Relaxed structures from a DFT study of Co at the coincidence interface of Cu(111) with Ta-terminated WC-type TaN(0001)

They can include metastable forms and reference structures, such as a clean host or a free molecule. Learned potentials proposed many of the starting structures, and made any amorphous part.

A slab (CoCu84N27Ta36, net moment 0.6 μB), relaxed in r2SCAN with the first 30 atoms held:
148
Lattice="7.5849 4.3791 0 -7.5849 4.3791 0 0 0 36.35" pbc="T T F"
N 2.486 1.462 13.709
N -0.051 2.927 13.709
N 5.006 2.927 13.709
N -2.579 4.377 13.709
N 2.478 4.377 13.709
N 7.534 4.377 13.709
N -0.042 5.842 13.709
N 5.014 5.842 13.709
N 2.478 7.306 13.709
Ta -0.865 1.463 15.178
Ta -3.431 2.9 15.178
Ta 1.625 2.899 15.178
Ta -5.961 4.404 15.178
Ta -0.904 4.404 15.178
Ta 4.153 4.404 15.178
Ta -3.393 5.842 15.178
Ta 1.663 5.842 15.178
Ta -0.903 7.279 15.178
Cu -1.906 1.466 17.493
Cu 0.795 1.462 17.453
Cu -5.442 3.501 17.493
Cu -0.385 3.501 17.493
Cu 4.671 3.501 17.493
Cu -2.908 3.8 17.493
Cu 2.148 3.8 17.493
Cu -4.435 5.845 17.493
Cu -1.733 5.841 17.453
Cu 0.622 5.845 17.493
Cu 3.323 5.841 17.453
Cu -0.38 8.179 17.493
Co 7.538 4.382 4.657
Ta -0.899 1.478 6.487
Ta -3.42 2.92 6.506
Ta 1.638 2.922 6.488
Ta -5.929 4.382 6.487
Ta -0.888 4.382 6.506
Ta 4.166 4.382 6.488
Ta -3.42 5.844 6.506
Ta 1.638 5.842 6.488
Ta -0.9 7.286 6.487
N 2.487 1.471 7.975
N -0.043 2.932 7.974
N 4.998 2.922 7.975
N -2.576 4.382 7.972
N 2.481 4.382 7.951
N 7.537 4.382 7.96
N -0.043 5.833 7.975
N 4.999 5.843 7.974
N 2.486 7.293 7.975
Ta -0.89 1.462 9.385
Ta -3.419 2.921 9.39
Ta 1.638 2.923 9.384
Ta -5.948 4.382 9.386
Ta -0.889 4.382 9.39
Ta 4.166 4.382 9.384
Ta -3.419 5.842 9.39
Ta 1.638 5.841 9.384
Ta -0.89 7.302 9.386
N 2.48 1.463 10.838
N -0.047 2.922 10.838
N 5.009 2.923 10.838
N -2.576 4.382 10.842
N 2.481 4.382 10.836
N 7.537 4.382 10.836
N -0.047 5.842 10.838
N 5.009 5.841 10.838
N 2.48 7.301 10.838
Ta -0.891 1.462 12.283
Ta -3.419 2.922 12.285
Ta 1.638 2.922 12.283
Ta -5.947 4.381 12.283
Ta -0.89 4.381 12.284
Ta 4.166 4.381 12.283
Ta -3.419 5.841 12.285
Ta 1.638 5.841 12.283
Ta -0.89 7.302 12.283
Cu -0.482 0.771 19.571
Cu -4.22 2.917 19.571
Cu -1.731 2.923 19.564
Cu 0.837 2.917 19.571
Cu 3.325 2.923 19.564
Cu -5.548 5.081 19.572
Cu -3.01 5.15 19.571
Cu -0.492 5.081 19.572
Cu 2.047 5.15 19.571
Cu 4.565 5.081 19.572
Cu -1.692 7.296 19.571
Cu 0.797 7.302 19.564
Cu -2.991 2.187 21.637
Cu -0.463 2.2 21.637
Cu 2.066 2.187 21.637
Cu -6.796 4.381 21.638
Cu -4.26 4.383 21.633
Cu -1.74 4.381 21.638
Cu 0.797 4.384 21.633
Cu 3.317 4.381 21.638
Cu 5.853 4.383 21.633
Cu -2.992 6.579 21.637
Cu -0.462 6.566 21.637
Cu 2.065 6.579 21.637
Cu -1.729 1.463 23.701
Cu 0.797 1.463 23.7
Cu -5.523 3.654 23.703
Cu -2.996 3.652 23.702
Cu -0.467 3.655 23.703
Cu 2.06 3.652 23.702
Cu 4.59 3.654 23.703
Cu -4.258 5.842 23.701
Cu -1.731 5.842 23.7
Cu 0.799 5.842 23.701
Cu 3.326 5.842 23.7
Cu -0.468 8.031 23.702
Cu -0.465 0.735 25.767
Cu -4.257 2.924 25.767
Cu -1.729 2.924 25.766
Cu 0.799 2.924 25.767
Cu 3.328 2.924 25.766
Cu -5.522 5.114 25.767
Cu -2.993 5.114 25.767
Cu -0.465 5.114 25.767
Cu 2.064 5.114 25.767
Cu 4.592 5.114 25.767
Cu -1.729 7.303 25.767
Cu 0.799 7.303 25.766
Cu -2.99 2.196 27.826
Cu -0.461 2.196 27.826
Cu 2.067 2.196 27.826
Cu -6.782 4.386 27.826
Cu -4.254 4.386 27.826
Cu -1.725 4.386 27.826
Cu 0.803 4.386 27.826
Cu 3.331 4.386 27.826
Cu 5.859 4.386 27.826
Cu -2.989 6.575 27.826
Cu -0.462 6.576 27.826
Cu 2.067 6.575 27.826
Cu -1.726 1.466 29.867
Cu 0.802 1.466 29.868
Cu -5.518 3.656 29.867
Cu -2.991 3.656 29.867
Cu -0.462 3.656 29.867
Cu 2.066 3.656 29.867
Cu 4.595 3.656 29.867
Cu -4.254 5.845 29.867
Cu -1.726 5.845 29.868
Cu 0.802 5.845 29.867
Cu 3.331 5.845 29.868
Cu -0.462 8.035 29.867

A slab (CoCu83N27Ta36, net moment 1.9 μB), relaxed in r2SCAN with the first 30 atoms held:
147
Lattice="7.5849 4.3791 0 -7.5849 4.3791 0 0 0 36.35" pbc="T T F"
N 2.486 1.462 13.709
N -0.051 2.927 13.709
N 5.006 2.927 13.709
N -2.579 4.377 13.709
N 2.478 4.377 13.709
N 7.534 4.377 13.709
N -0.042 5.842 13.709
N 5.014 5.842 13.709
N 2.478 7.306 13.709
Ta -0.865 1.463 15.178
Ta -3.431 2.9 15.178
Ta 1.625 2.899 15.178
Ta -5.961 4.404 15.178
Ta -0.904 4.404 15.178
Ta 4.153 4.404 15.178
Ta -3.393 5.842 15.178
Ta 1.663 5.842 15.178
Ta -0.903 7.279 15.178
Cu -1.906 1.466 17.493
Cu 0.795 1.462 17.453
Cu -5.442 3.501 17.493
Cu -0.385 3.501 17.493
Cu 4.671 3.501 17.493
Cu -2.908 3.8 17.493
Cu 2.148 3.8 17.493
Cu -4.435 5.845 17.493
Cu -1.733 5.841 17.453
Cu 0.622 5.845 17.493
Cu 3.323 5.841 17.453
Cu -0.38 8.179 17.493
Ta -0.891 1.462 6.5
Ta -3.419 2.922 6.5
Ta 1.638 2.922 6.5
Ta -5.947 4.382 6.5
Ta -0.89 4.382 6.5
Ta 4.166 4.382 6.5
Ta -3.419 5.841 6.5
Ta 1.638 5.841 6.5
Ta -0.89 7.301 6.5
N 2.481 1.462 7.971
N -0.048 2.922 7.971
N 5.009 2.922 7.971
N -2.576 4.382 7.971
N 2.481 4.382 7.971
N 7.537 4.382 7.971
N -0.048 5.841 7.971
N 5.009 5.842 7.971
N 2.48 7.301 7.971
Ta -0.891 1.462 9.386
Ta -3.419 2.922 9.386
Ta 1.638 2.922 9.386
Ta -5.947 4.382 9.386
Ta -0.89 4.382 9.386
Ta 4.166 4.382 9.386
Ta -3.419 5.841 9.386
Ta 1.638 5.841 9.386
Ta -0.89 7.301 9.386
N 2.481 1.462 10.837
N -0.048 2.922 10.837
N 5.009 2.922 10.837
N -2.576 4.382 10.837
N 2.48 4.381 10.837
N 7.537 4.381 10.837
N -0.047 5.841 10.837
N 5.009 5.841 10.837
N 2.48 7.301 10.837
Ta -0.891 1.462 12.284
Ta -3.419 2.922 12.284
Ta 1.638 2.922 12.284
Ta -5.947 4.381 12.284
Ta -0.89 4.381 12.284
Ta 4.166 4.381 12.284
Ta -3.419 5.841 12.284
Ta 1.638 5.841 12.284
Ta -0.89 7.301 12.284
Cu -0.482 0.77 19.571
Cu -4.22 2.916 19.571
Cu -1.732 2.923 19.563
Cu 0.837 2.917 19.571
Cu 3.325 2.923 19.563
Cu -5.549 5.081 19.572
Cu -3.01 5.15 19.571
Cu -0.492 5.081 19.571
Cu 2.046 5.15 19.571
Cu 4.565 5.081 19.571
Cu -1.692 7.296 19.571
Cu 0.797 7.302 19.563
Cu -2.991 2.186 21.637
Cu -0.464 2.2 21.636
Cu 2.066 2.187 21.637
Cu -6.797 4.381 21.637
Cu -4.26 4.383 21.632
Cu -1.74 4.38 21.637
Cu 0.797 4.383 21.633
Cu 3.317 4.38 21.637
Cu 5.853 4.383 21.633
Cu -2.992 6.579 21.636
Cu -0.462 6.566 21.636
Cu 2.065 6.579 21.637
Cu -1.729 1.463 23.701
Cu 0.798 1.464 23.699
Cu -5.523 3.654 23.7
Cu -2.995 3.652 23.701
Cu -0.467 3.654 23.702
Cu 2.061 3.652 23.702
Cu 4.59 3.654 23.702
Cu -4.257 5.842 23.7
Cu -1.73 5.842 23.699
Cu 0.8 5.842 23.701
Cu 3.327 5.842 23.699
Cu -0.467 8.031 23.702
Cu -0.465 0.735 25.765
Cu -4.257 2.924 25.766
Cu -1.731 2.925 25.767
Cu 0.798 2.924 25.765
Cu 3.328 2.921 25.767
Cu -5.521 5.113 25.766
Cu -2.993 5.113 25.767
Cu -0.464 5.115 25.765
Cu 2.064 5.112 25.765
Cu 4.592 5.113 25.765
Cu -1.727 7.303 25.766
Cu 0.802 7.304 25.768
Cu -2.989 2.194 27.826
Cu -0.462 2.197 27.824
Cu 2.065 2.198 27.826
Cu -6.784 4.386 27.826
Co -4.253 4.386 27.841
Cu -1.723 4.386 27.827
Cu 0.803 4.386 27.824
Cu 3.332 4.383 27.824
Cu 5.86 4.386 27.824
Cu -2.987 6.577 27.828
Cu -0.46 6.576 27.825
Cu 2.067 6.572 27.827
Cu -1.723 1.464 29.868
Cu 0.801 1.466 29.865
Cu -5.522 3.653 29.872
Cu -2.987 3.653 29.872
Cu -0.458 3.654 29.868
Cu 2.067 3.658 29.868
Cu 4.595 3.659 29.868
Cu -4.254 5.849 29.872
Cu -1.724 5.845 29.866
Cu 0.799 5.843 29.869
Cu 3.331 5.843 29.865
Cu -0.465 8.033 29.869

A slab (CoCu84N27Ta36, net moment 1.7 μB), relaxed in r2SCAN with the first 30 atoms held:
148
Lattice="7.5849 4.3791 0 -7.5849 4.3791 0 0 0 36.35" pbc="T T F"
N 2.486 1.462 13.709
N -0.051 2.927 13.709
N 5.006 2.927 13.709
N -2.579 4.377 13.709
N 2.478 4.377 13.709
N 7.534 4.377 13.709
N -0.042 5.842 13.709
N 5.014 5.842 13.709
N 2.478 7.306 13.709
Ta -0.865 1.463 15.178
Ta -3.431 2.9 15.178
Ta 1.625 2.899 15.178
Ta -5.961 4.404 15.178
Ta -0.904 4.404 15.178
Ta 4.153 4.404 15.178
Ta -3.393 5.842 15.178
Ta 1.663 5.842 15.178
Ta -0.903 7.279 15.178
Cu -1.906 1.466 17.493
Cu 0.795 1.462 17.453
Cu -5.442 3.501 17.493
Cu -0.385 3.501 17.493
Cu 4.671 3.501 17.493
Cu -2.908 3.8 17.493
Cu 2.148 3.8 17.493
Cu -4.435 5.845 17.493
Cu -1.733 5.841 17.453
Cu 0.622 5.845 17.493
Cu 3.323 5.841 17.453
Cu -0.38 8.179 17.493
Co -4.263 4.382 4.643
Ta -0.894 1.457 6.505
Ta -3.404 2.897 6.494
Ta 1.631 2.934 6.486
Ta -5.977 4.382 6.494
Ta -0.878 4.382 6.486
Ta 4.172 4.382 6.505
Ta 1.631 5.831 6.486
Ta -3.404 5.867 6.494
Ta -0.894 7.307 6.505
N 2.478 1.468 7.96
N -0.047 2.924 7.964
N 5.017 2.937 7.979
N -2.571 4.382 7.96
N 2.478 4.382 7.964
N 7.519 4.382 7.979
N -0.047 5.84 7.964
N 5.017 5.827 7.979
N 2.477 7.297 7.96
Ta -0.89 1.464 9.391
Ta -3.419 2.922 9.384
Ta 1.638 2.921 9.384
Ta -5.947 4.382 9.384
Ta -0.891 4.382 9.384
Ta 4.164 4.382 9.391
Ta -3.419 5.841 9.384
Ta 1.638 5.842 9.384
Ta -0.89 7.3 9.391
N 2.481 1.462 10.834
N -0.047 2.924 10.837
N 5.008 2.922 10.838
N -2.576 4.382 10.834
N 2.479 4.382 10.837
N 7.537 4.382 10.838
N -0.047 5.84 10.837
N 5.009 5.842 10.838
N 2.481 7.302 10.834
Ta -0.891 1.462 12.285
Ta -3.419 2.922 12.283
Ta 1.638 2.922 12.283
Ta -5.947 4.381 12.283
Ta -0.89 4.381 12.283
Ta 4.166 4.381 12.285
Ta -3.419 5.841 12.283
Ta 1.637 5.841 12.283
Ta -0.89 7.301 12.285
Cu -0.482 0.771 19.571
Cu -4.22 2.917 19.571
Cu -1.732 2.923 19.564
Cu 0.837 2.917 19.571
Cu 3.325 2.923 19.564
Cu -5.549 5.081 19.572
Cu -0.492 5.081 19.572
Cu 4.565 5.082 19.571
Cu -3.01 5.15 19.571
Cu 2.046 5.15 19.571
Cu -1.692 7.296 19.571
Cu 0.797 7.302 19.564
Cu -2.991 2.187 21.637
Cu -0.463 2.201 21.637
Cu 2.066 2.187 21.637
Cu -6.796 4.381 21.638
Cu -4.26 4.384 21.633
Cu -1.74 4.381 21.638
Cu 0.797 4.384 21.633
Cu 3.317 4.381 21.638
Cu 5.853 4.384 21.633
Cu -2.992 6.58 21.637
Cu -0.462 6.566 21.637
Cu 2.065 6.58 21.637
Cu -1.729 1.463 23.701
Cu 0.797 1.464 23.7
Cu -5.523 3.655 23.702
Cu -2.996 3.653 23.702
Cu -0.467 3.655 23.702
Cu 2.06 3.653 23.702
Cu 4.59 3.655 23.702
Cu -4.258 5.843 23.701
Cu -1.731 5.843 23.7
Cu 0.799 5.843 23.701
Cu 3.326 5.843 23.7
Cu -0.468 8.032 23.702
Cu -0.465 0.735 25.767
Cu -4.257 2.925 25.767
Cu -1.729 2.924 25.766
Cu 0.799 2.925 25.767
Cu 3.328 2.924 25.766
Cu -5.522 5.115 25.767
Cu -2.993 5.114 25.767
Cu -0.465 5.114 25.767
Cu 2.064 5.114 25.767
Cu 4.592 5.115 25.767
Cu -1.729 7.304 25.767
Cu 0.799 7.304 25.766
Cu -2.99 2.197 27.826
Cu -0.461 2.197 27.826
Cu 2.067 2.197 27.826
Cu -6.782 4.386 27.826
Cu -4.254 4.387 27.825
Cu -1.725 4.386 27.826
Cu 0.803 4.387 27.825
Cu 3.331 4.386 27.826
Cu 5.859 4.387 27.825
Cu -2.989 6.576 27.826
Cu -0.462 6.576 27.826
Cu 2.067 6.576 27.826
Cu -1.726 1.467 29.867
Cu 0.802 1.466 29.868
Cu -5.518 3.656 29.867
Cu -2.991 3.656 29.867
Cu -0.462 3.656 29.867
Cu 2.066 3.656 29.867
Cu 4.595 3.656 29.867
Cu -4.254 5.846 29.867
Cu -1.726 5.846 29.868
Cu 0.802 5.846 29.867
Cu 3.331 5.846 29.868
Cu -0.462 8.035 29.867

A slab (CoCu83N27Ta36, net moment 2 μB), relaxed in r2SCAN with the first 30 atoms held:
147
Lattice="7.5849 4.3791 0 -7.5849 4.3791 0 0 0 36.35" pbc="T T F"
N 2.486 1.462 13.709
N -0.051 2.927 13.709
N 5.006 2.927 13.709
N -2.579 4.377 13.709
N 2.478 4.377 13.709
N 7.534 4.377 13.709
N -0.042 5.842 13.709
N 5.014 5.842 13.709
N 2.478 7.306 13.709
Ta -0.865 1.463 15.178
Ta -3.431 2.9 15.178
Ta 1.625 2.899 15.178
Ta -5.961 4.404 15.178
Ta -0.904 4.404 15.178
Ta 4.153 4.404 15.178
Ta -3.393 5.842 15.178
Ta 1.663 5.842 15.178
Ta -0.903 7.279 15.178
Cu -1.906 1.466 17.493
Cu 0.795 1.462 17.453
Cu -5.442 3.501 17.493
Cu -0.385 3.501 17.493
Cu 4.671 3.501 17.493
Cu -2.908 3.8 17.493
Cu 2.148 3.8 17.493
Cu -4.435 5.845 17.493
Cu -1.733 5.841 17.453
Cu 0.622 5.845 17.493
Cu 3.323 5.841 17.453
Cu -0.38 8.179 17.493
Ta -0.891 1.462 6.5
Ta -3.419 2.922 6.5
Ta 1.638 2.922 6.5
Ta -5.947 4.382 6.5
Ta -0.89 4.382 6.5
Ta 4.166 4.382 6.5
Ta -3.419 5.841 6.5
Ta 1.638 5.841 6.5
Ta -0.89 7.301 6.5
N 2.481 1.462 7.971
N -0.048 2.922 7.971
N 5.009 2.922 7.971
N -2.576 4.382 7.971
N 2.48 4.382 7.971
N 7.537 4.382 7.971
N -0.048 5.841 7.971
N 5.009 5.842 7.971
N 2.48 7.301 7.971
Ta -0.891 1.462 9.386
Ta -3.419 2.922 9.386
Ta 1.638 2.922 9.386
Ta -5.947 4.382 9.386
Ta -0.89 4.382 9.386
Ta 4.166 4.382 9.386
Ta -3.419 5.841 9.386
Ta 1.638 5.841 9.386
Ta -0.89 7.301 9.386
N 2.481 1.462 10.837
N -0.048 2.922 10.837
N 5.009 2.922 10.837
N -2.576 4.382 10.837
N 2.48 4.381 10.837
N 7.537 4.381 10.837
N -0.047 5.841 10.837
N 5.009 5.841 10.837
N 2.48 7.301 10.837
Ta -0.891 1.462 12.284
Ta -3.419 2.922 12.284
Ta 1.638 2.922 12.284
Ta -5.947 4.381 12.284
Ta -0.89 4.381 12.284
Ta 4.166 4.381 12.284
Ta -3.419 5.841 12.284
Ta 1.638 5.841 12.284
Ta -0.89 7.301 12.284
Cu -0.483 0.772 19.57
Cu -4.221 2.918 19.571
Cu -1.732 2.923 19.564
Cu 0.836 2.917 19.571
Cu 3.324 2.924 19.563
Cu -5.55 5.082 19.571
Cu -0.493 5.082 19.571
Cu 4.564 5.082 19.571
Cu -3.011 5.151 19.571
Cu 2.046 5.151 19.57
Cu -1.693 7.296 19.571
Cu 0.796 7.303 19.564
Cu -2.992 2.188 21.637
Cu -0.465 2.202 21.636
Cu 2.065 2.188 21.636
Cu -6.798 4.383 21.637
Cu -4.261 4.386 21.632
Cu -1.741 4.382 21.637
Cu 0.795 4.385 21.631
Cu 3.316 4.383 21.637
Cu 5.852 4.385 21.632
Cu -2.994 6.581 21.635
Cu -0.464 6.567 21.636
Cu 2.064 6.58 21.636
Cu -1.73 1.466 23.7
Cu 0.796 1.466 23.7
Cu -5.525 3.656 23.701
Cu -2.998 3.655 23.702
Cu -0.468 3.657 23.701
Cu 2.059 3.655 23.699
Cu 4.588 3.657 23.702
Cu -4.26 5.845 23.701
Cu -1.734 5.846 23.698
Cu 0.797 5.844 23.7
Cu 3.324 5.845 23.7
Cu -0.47 8.033 23.702
Cu -0.465 0.738 25.766
Cu -4.258 2.926 25.767
Cu -1.73 2.929 25.765
Cu 0.798 2.929 25.764
Cu 3.325 2.927 25.765
Cu -5.524 5.113 25.764
Cu -2.997 5.119 25.767
Cu -0.472 5.121 25.761
Cu 2.061 5.117 25.764
Cu 4.591 5.119 25.766
Cu -1.733 7.309 25.768
Cu 0.798 7.304 25.767
Cu -2.987 2.202 27.826
Cu -0.46 2.2 27.824
Cu 2.062 2.193 27.82
Cu -6.784 4.383 27.826
Cu -4.257 4.389 27.826
Cu -1.732 4.393 27.825
Cu 0.79 4.395 27.814
Cu 3.329 4.391 27.823
Cu 5.859 4.393 27.826
Cu -2.994 6.583 27.832
Cu -0.466 6.58 27.826
Cu 2.069 6.576 27.829
Co 2.063 3.659 29.829
Cu -1.726 1.471 29.867
Cu 0.79 1.459 29.874
Cu -5.52 3.659 29.87
Cu -2.993 3.666 29.866
Cu -0.471 3.653 29.869
Cu 4.601 3.667 29.875
Cu -1.727 5.848 29.872
Cu 0.805 5.843 29.87
Cu -4.263 5.853 29.874
Cu 3.342 5.86 29.877
Cu -0.463 8.032 29.866
